Relaxed point defects in Ca2InPN4 (I-4)

Each is one defect in a periodic cell, named by the atoms that it adds and removes. Nearby atoms may have rearranged, and its site needn't be the most stable one. Unless it was free, the lattice is the bulk crystal's, which may come from another functional.

One N vacancy (Ca16In8N31P8, net moment 1 μB), relaxed in r2SCAN:
63
Lattice="5.4233 5.4233 -7.4617 5.4233 -5.4233 -7.4617 -5.4233 -5.4233 -7.4617" pbc="T T T"
N 3.805 -3.633 -19.525
P 2.704 -8.104 -18.556
N 3.582 -7.024 -17.62
Ca 5.373 -2.553 -17.067
In 2.609 -5.207 -16.9
N 4.406 -4.436 -15.926
N 1.074 -6.252 -15.841
N 6.455 -0.884 -15.775
Ca 2.916 -7.805 -15.36
N 1.232 -0.797 -15.446
Ca 7.954 -2.837 -15.271
P 5.399 -5.402 -14.979
P 5.405 0.034 -14.865
P 0.039 -5.461 -14.831
Ca 2.848 -2.83 -14.543
N 6.354 -4.38 -14.065
N 4.433 -6.393 -14.042
N 4.491 -1.028 -13.97
N 0.962 -4.396 -13.935
Ca 2.514 0.126 -13.377
In 0.251 -8.4 -13.179
Ca 8.268 -0.102 -13.178
In 5.549 -2.654 -13.099
In -0.041 -2.728 -13.018
Ca 2.661 -5.547 -12.743
N 3.78 -3.554 -12.327
N 3.678 1.749 -12.055
N 1.599 -1.71 -12.044
N 7.128 -1.749 -12.027
N -1.546 -3.638 -11.794
N 1.462 -7.293 -11.689
Ca -0.069 -5.541 -11.539
Ca 5.365 0.018 -11.496
P 2.743 -2.719 -11.322
P 2.731 2.682 -11.066
Ca 0.059 0.003 -10.713
N 1.859 -3.95 -10.612
N -1.88 -6.896 -10.513
N 7.07 1.799 -10.453
N 3.767 -6.992 -10.411
N 3.705 -1.718 -10.411
N 1.952 1.649 -10.018
Ca 0.104 -2.897 -9.547
In -2.712 -5.37 -9.317
In 2.728 -5.414 -9.323
In 2.823 -0.164 -9.277
Ca 5.351 -2.728 -9.145
Ca 5.43 2.769 -9.04
N 0.992 -0.972 -8.415
N -1.133 -4.411 -8.189
N 4.25 0.869 -8.061
N 4.239 -4.513 -8.016
P 5.263 5.235 -7.295
Ca 2.712 -2.724 -6.962
N 4.324 3.906 -6.965
N 0.912 -4.375 -6.474
N 4.653 -1.176 -6.463
Ca 2.853 0.139 -5.718
In -0.135 -2.71 -5.628
N 1.681 -1.764 -4.905
Ca 0.102 0.019 -4.128
P 2.672 -2.633 -3.867
N 1.7 1.67 -2.828
